Relaxed structures: Fm-3m Pt(111) on I4/mmm CaO2(001)

5 cells of Pt(111) on 3 of CaO2(001), with [1-21] along [110]; the film is strained by −0.2% and −4.0% in the plane and +2.9% along its normal. The learned potential PET-MAD placed the film on the substrate, for up to three pairs of terminations. DFT then relaxed up to 6 Å on each side of the interface, with the rest of the substrate held and the rest of the film rigid, and the same atoms of each slab alone.

The interface (Ca18O36Pt30), relaxed in r2SCAN+rVV10:
84
Lattice="3.2731 3.2731 0 -6.5462 3.2731 0 0 0 46.08" pbc="T T F"
O -3.276 3.264 6.822
O -0.003 3.264 6.822
O -3.276 6.537 6.822
Ca -1.639 1.629 7.644
Ca -4.912 4.902 7.644
Ca -1.639 4.902 7.644
O -3.273 3.267 8.331
O 0 3.267 8.331
O -3.273 6.54 8.331
O -1.651 1.641 10.184
O 1.622 1.641 10.184
O -1.651 4.914 10.184
Ca -3.283 3.274 10.946
Ca -0.01 3.274 10.946
Ca 3.264 3.274 10.946
O -1.637 1.637 11.681
O 1.637 1.637 11.681
O -1.637 4.91 11.681
O 0 0 13.495
O -3.273 3.273 13.495
O 0 3.273 13.495
Ca -1.637 1.637 14.247
Ca 1.637 1.637 14.247
Ca -1.637 4.91 14.247
O 0 0 14.998
O -3.273 3.273 14.998
O 0 3.273 14.998
O -1.637 1.637 16.812
O 1.637 1.637 16.812
O -1.637 4.91 16.812
Ca 0 0 17.564
Ca -3.273 3.273 17.564
Ca 0 3.273 17.564
O -1.637 1.637 18.315
O 1.637 1.637 18.315
O -1.637 4.91 18.315
O 0 0 20.129
O -3.273 3.273 20.129
O 0 3.273 20.129
Ca -1.64 1.615 20.884
Ca -4.913 4.888 20.876
Ca -1.64 4.888 20.874
O -3.28 3.232 21.619
O -0.007 3.229 21.62
O -3.279 6.502 21.62
O -1.638 1.63 23.43
O -4.898 4.914 23.438
O -1.614 4.933 23.434
Ca -3.273 3.271 24.154
Ca -0.002 3.267 24.154
Ca -3.273 6.541 24.152
O -1.633 1.631 24.949
O -4.924 4.892 24.958
O -1.664 4.872 24.951
Pt 0.285 1.225 27.502
Pt -4.284 2.534 27.49
Pt -1.673 3.187 27.495
Pt 0.937 3.843 27.499
Pt -3.635 5.154 27.495
Pt -1.037 0.961 29.87
Pt 1.575 1.614 29.869
Pt -3.014 2.922 29.859
Pt -0.386 3.578 29.863
Pt -2.361 5.54 29.861
Pt 0.243 1.364 32.209
Pt -4.342 2.671 32.2
Pt -1.724 3.327 32.197
Pt 0.896 3.982 32.203
Pt -3.686 5.29 32.207
Pt -1.122 1.267 34.551
Pt 1.497 1.922 34.551
Pt -3.086 3.231 34.551
Pt -0.467 3.886 34.551
Pt -2.431 5.85 34.551
Pt -2.65 1.702 36.871
Pt -0.031 2.356 36.871
Pt 2.587 3.011 36.871
Pt -4.614 3.666 36.871
Pt -1.995 4.32 36.871
Pt 0.402 0.829 39.233
Pt -4.18 2.138 39.233
Pt -1.562 2.792 39.233
Pt 1.057 3.447 39.233
Pt -3.526 4.756 39.233

The strained slab of Fm-3m Pt(111) alone (Pt30), relaxed in r2SCAN+rVV10:
30
Lattice="3.2731 3.2731 0 -6.5462 3.2731 0 0 0 25.6" pbc="T T F"
Pt 0.328 1.055 6.969
Pt -4.255 2.364 6.969
Pt -1.636 3.018 6.97
Pt 0.982 3.673 6.969
Pt -3.6 4.982 6.97
Pt -1.031 0.922 9.332
Pt -2.995 2.886 9.332
Pt -0.377 3.54 9.332
Pt -4.959 4.85 9.332
Pt -2.341 5.504 9.332
Pt 0.241 1.385 11.668
Pt -4.341 2.695 11.668
Pt -1.723 3.349 11.668
Pt 0.896 4.004 11.668
Pt -3.687 5.313 11.668
Pt -1.134 1.32 14.013
Pt 1.484 1.975 14.013
Pt -3.098 3.284 14.013
Pt -0.479 3.938 14.013
Pt -2.443 5.902 14.013
Pt -2.662 1.754 16.333
Pt -0.044 2.409 16.333
Pt 2.575 3.064 16.333
Pt -4.626 3.718 16.333
Pt -2.007 4.373 16.333
Pt 0.39 0.881 18.696
Pt -4.193 2.19 18.696
Pt -1.574 2.845 18.696
Pt 1.044 3.5 18.696
Pt -3.538 4.809 18.696
